Relaxed structures: Fm-3m PtIn2(111) on F-43m ZnS(111)A

3 cells of PtIn2(111) on 4 of ZnS(111)A, with [11-2] along [10-1]; the film is strained by −2.9% and −2.9% in the plane and +4.0% along its normal. The learned potential PET-MAD placed the film on the substrate, for up to three pairs of terminations. DFT then relaxed up to 6 Å on each side of the interface, with the rest of the substrate held and the rest of the film rigid, and the same atoms of each slab alone.

The interface (24 In, 12 Pt, 32 S and 32 Zn atoms), relaxed in r2SCAN+rVV10:
100
Lattice="7.595 0 0 -3.7975 6.5775 0 0 0 51.84" pbc="T T F"
Zn -0.002 6.574 6.749
S 3.798 4.388 7.482
S 1.969 1.057 7.567
S 5.622 1.058 7.559
S 0.003 4.468 7.58
Zn -0.002 2.191 8.15
Zn 3.796 2.352 8.462
Zn -2.036 5.405 8.467
Zn 2.04 5.409 8.465
S 0 2.194 10.557
S 3.797 2.2 10.76
S -1.904 5.479 10.766
S 1.905 5.481 10.763
Zn 0.001 0.033 11.477
Zn 3.798 0.003 11.483
Zn -1.873 3.274 11.476
Zn 1.873 3.276 11.475
S 0 0 13.802
S 3.798 0 13.802
S -1.899 3.289 13.802
S 1.899 3.289 13.802
Zn 1.899 1.096 14.577
Zn 5.696 1.096 14.577
Zn 0 4.385 14.577
Zn 3.797 4.385 14.577
S 1.899 1.096 16.902
S 5.696 1.096 16.902
S 0 4.385 16.902
S 3.797 4.385 16.902
Zn 0 2.192 17.678
Zn 3.797 2.192 17.678
Zn -1.899 5.481 17.678
Zn 1.899 5.481 17.678
S 0 2.192 20.003
S 3.797 2.192 20.003
S -1.899 5.481 20.003
S 1.899 5.481 20.003
Zn 0 0 20.778
Zn 3.798 0 20.778
Zn -1.899 3.289 20.778
Zn 1.899 3.289 20.778
S 0 0 23.104
S 3.798 0 23.104
S -1.899 3.289 23.104
S 1.899 3.289 23.104
Zn 1.899 1.096 23.879
Zn 5.696 1.096 23.879
Zn 0 4.385 23.879
Zn 3.797 4.385 23.879
S 1.915 1.027 26.199
S 5.748 1.147 26.2
S -0.001 4.386 26.224
S 3.728 4.406 26.199
Zn 3.797 2.194 26.846
Zn 0.085 2.196 27.028
Zn -1.94 5.409 27.03
Zn 1.854 5.554 27.03
S 3.801 2.193 29.207
S 0.281 2.138 29.339
S -2.088 5.273 29.34
S 1.814 5.754 29.342
Zn -1.705 3.036 30.081
Zn 2.033 3.583 30.074
Zn -0.317 6.544 30.083
In 0.01 0.001 31.185
In 3.814 2.201 31.935
In 0.015 4.397 31.973
Pt 2.526 0.026 32.701
Pt -1.256 2.174 32.699
Pt 2.567 4.392 32.699
In 1.235 2.134 33.738
In -2.554 4.459 33.734
In 1.355 6.573 33.734
In 2.558 0.015 35.507
In -1.252 2.214 35.505
In 2.543 4.385 35.507
Pt 5.075 0.017 36.531
Pt 1.287 2.207 36.539
Pt -2.514 4.392 36.531
In 0.015 0.009 37.526
In 3.813 2.202 37.526
In 0.015 4.394 37.526
In 5.078 0.01 39.325
In 1.28 2.202 39.325
In -2.517 4.395 39.325
Pt 0.016 0.01 40.343
Pt 3.813 2.203 40.343
Pt 0.016 4.395 40.343
In 2.55 0.011 41.355
In -1.248 2.204 41.355
In 2.55 4.396 41.355
In 0.017 0.01 43.129
In 3.815 2.202 43.129
In 0.017 4.395 43.129
Pt 2.551 0.01 44.175
Pt -1.246 2.202 44.175
Pt 2.551 4.395 44.175
In 5.084 0.009 45.112
In 1.287 2.202 45.112
In -2.511 4.394 45.112

The strained slab of Fm-3m PtIn2(111) alone (24 In and 12 Pt atoms), relaxed in r2SCAN+rVV10:
36
Lattice="7.595 0 0 -3.7975 6.5775 0 0 0 26.88" pbc="T T F"
In 0.013 0.009 6.739
In 3.811 2.202 6.739
In 0.013 4.394 6.739
Pt 2.541 0.003 7.759
Pt -1.256 2.196 7.758
Pt 2.541 4.388 7.759
In 5.073 0.003 8.758
In 1.275 2.195 8.758
In -2.522 4.388 8.758
In 2.548 0.015 10.538
In -1.25 2.207 10.538
In 2.548 4.4 10.538
Pt 5.079 0.015 11.554
Pt 1.282 2.208 11.554
Pt -2.516 4.4 11.554
In 0.015 0.013 12.539
In 3.812 2.205 12.539
In 0.015 4.398 12.539
In 5.077 0.013 14.338
In 1.28 2.206 14.338
In -2.518 4.398 14.338
Pt 0.016 0.014 15.356
Pt 3.813 2.206 15.356
Pt 0.016 4.399 15.356
In 2.55 0.015 16.368
In -1.248 2.208 16.368
In 2.55 4.4 16.368
In 0.017 0.013 18.142
In 3.815 2.206 18.142
In 0.017 4.398 18.142
Pt 2.551 0.013 19.188
Pt -1.246 2.206 19.188
Pt 2.551 4.398 19.188
In 5.084 0.013 20.125
In 1.286 2.206 20.125
In -2.511 4.398 20.125

The interface (24 In, 12 Pt, 32 S and 32 Zn atoms), relaxed in r2SCAN+rVV10:
100
Lattice="7.595 0 0 -3.7975 6.5775 0 0 0 53.76" pbc="T T F"
S 1.9 1.062 7.348
S 3.834 4.409 7.35
S -0.032 4.409 7.351
Zn -1.897 5.488 8.223
Zn 0.385 2.419 8.283
Zn 3.415 2.419 8.28
Zn 1.9 5.043 8.281
S -0.017 2.185 10.546
S 3.81 2.186 10.545
S 1.898 5.5 10.545
S -1.898 5.483 10.569
Zn -1.901 3.311 11.325
Zn 1.896 3.291 11.337
Zn -3.78 6.568 11.325
Zn -0.018 6.57 11.325
S 0 0 13.654
S 3.798 0 13.654
S -1.899 3.289 13.654
S 1.899 3.289 13.654
Zn 1.899 1.096 14.429
Zn 5.696 1.096 14.429
Zn 0 4.385 14.429
Zn 3.797 4.385 14.429
S 1.899 1.096 16.755
S 5.696 1.096 16.755
S 0 4.385 16.755
S 3.797 4.385 16.755
Zn 0 2.192 17.53
Zn 3.797 2.192 17.53
Zn -1.899 5.481 17.53
Zn 1.899 5.481 17.53
S 0 2.192 19.855
S 3.797 2.192 19.855
S -1.899 5.481 19.855
S 1.899 5.481 19.855
Zn 0 0 20.63
Zn 3.798 0 20.63
Zn -1.899 3.289 20.63
Zn 1.899 3.289 20.63
S 0 0 22.956
S 3.798 0 22.956
S -1.899 3.289 22.956
S 1.899 3.289 22.956
Zn 1.899 1.096 23.731
Zn 5.696 1.096 23.731
Zn 0 4.385 23.731
Zn 3.797 4.385 23.731
S 5.681 1.085 26.037
S 1.921 1.1 26.054
S -0.015 4.368 26.068
S 3.79 4.419 26.067
Zn -0.009 2.154 26.8
Zn 3.816 2.221 26.812
Zn -1.895 5.496 26.863
Zn 1.868 5.488 26.853
S 0.009 2.066 29.106
S 3.865 2.273 29.133
S -1.886 5.519 29.206
S 1.818 5.515 29.189
Zn 1.889 3.299 29.791
Zn -1.783 3.31 29.894
Zn 3.76 0.109 30.016
Zn 3.756 6.477 30.099
S 1.58 2.701 31.971
In -0.957 3.28 32.497
In 3.587 0.826 32.639
In 3.615 5.721 32.742
Pt 5.963 1.102 34.037
Pt 2.408 3.349 34.042
Pt -1.561 5.496 34.048
In 0.973 1.165 34.929
In 0.988 5.416 34.951
In 4.826 3.314 35.06
In 6.093 1.101 36.791
In 2.31 3.315 36.773
In -1.498 5.524 36.8
Pt 1.036 1.13 37.773
Pt 4.842 3.309 37.824
Pt 1.036 5.499 37.793
In 3.567 1.119 38.783
In -0.23 3.311 38.783
In 3.567 5.504 38.783
In 1.035 1.119 40.581
In 4.832 3.311 40.581
In 1.035 5.504 40.581
Pt 3.568 1.119 41.599
Pt -0.229 3.312 41.599
Pt 3.568 5.504 41.599
In 6.102 1.121 42.611
In 2.305 3.313 42.611
In -1.493 5.506 42.611
In 3.57 1.119 44.385
In -0.228 3.312 44.385
In 3.57 5.504 44.385
Pt 6.104 1.119 45.432
Pt 2.306 3.311 45.432
Pt -1.491 5.504 45.432
In 1.041 1.119 46.368
In 4.839 3.311 46.368
In 1.041 5.504 46.368
